Relaxed surfaces of LaSnBi (Cmcm)

Miller indices refer to the conventional cell with roughly a = 4.7 Å, b = 17.7 Å, c = 4.5 Å. A slab's termination, or an adsorbate's site, needn't be the most stable one. Unless it was free, the lattice is the bulk crystal's, which may come from another functional.

A (010) slab (2 Bi, 2 La and 2 Sn atoms), relaxed in RPBE with the first 3 atoms held:
6
Lattice="4.5574 0 0 0 4.749 0 0 0 22.0332" pbc="T T F"
La 1.139 0 6.946
Sn 3.418 2.374 7.325
Sn 1.139 2.374 9.395
La 3.418 0 10.184
Bi 3.418 2.374 12.618
Bi 1.139 0 12.928

A (010) slab with H added as an adsorbate (4 Bi, 1 H, 4 La and 4 Sn atoms), relaxed in RPBE with the first 6 atoms held:
13
Lattice="4.5574 4.749 0 -4.5574 4.749 0 0 0 22.0332" pbc="T T F"
Bi -3.418 4.749 6.503
Bi 1.139 4.749 6.503
Bi -1.139 2.374 6.838
Bi -1.139 7.123 6.838
La -1.139 4.749 9.257
La 3.418 4.749 9.257
Sn 1.14 2.375 10.038
Sn 1.139 7.124 10.038
Sn -1.139 2.206 12.062
Sn -1.139 7.293 12.064
La -3.152 4.749 12.707
La 0.873 4.749 12.707
H -1.139 4.748 13.905

A (010) slab with H added as an adsorbate (4 Bi, 1 H, 4 La and 4 Sn atoms), relaxed in RPBE with the first 6 atoms held:
13
Lattice="4.5574 4.749 0 -4.5574 4.749 0 0 0 22.0332" pbc="T T F"
Bi -3.418 4.749 6.503
Bi 1.139 4.749 6.503
Bi -1.139 2.374 6.838
Bi -1.139 7.123 6.838
La -1.139 4.749 9.257
La 3.418 4.749 9.257
Sn 1.139 2.39 10.031
Sn 1.139 7.108 10.025
Sn -1.143 2.372 12.064
Sn -1.136 7.121 12.064
La -3.418 4.748 12.553
La 1.139 4.74 12.862
H 1.139 4.652 14.985
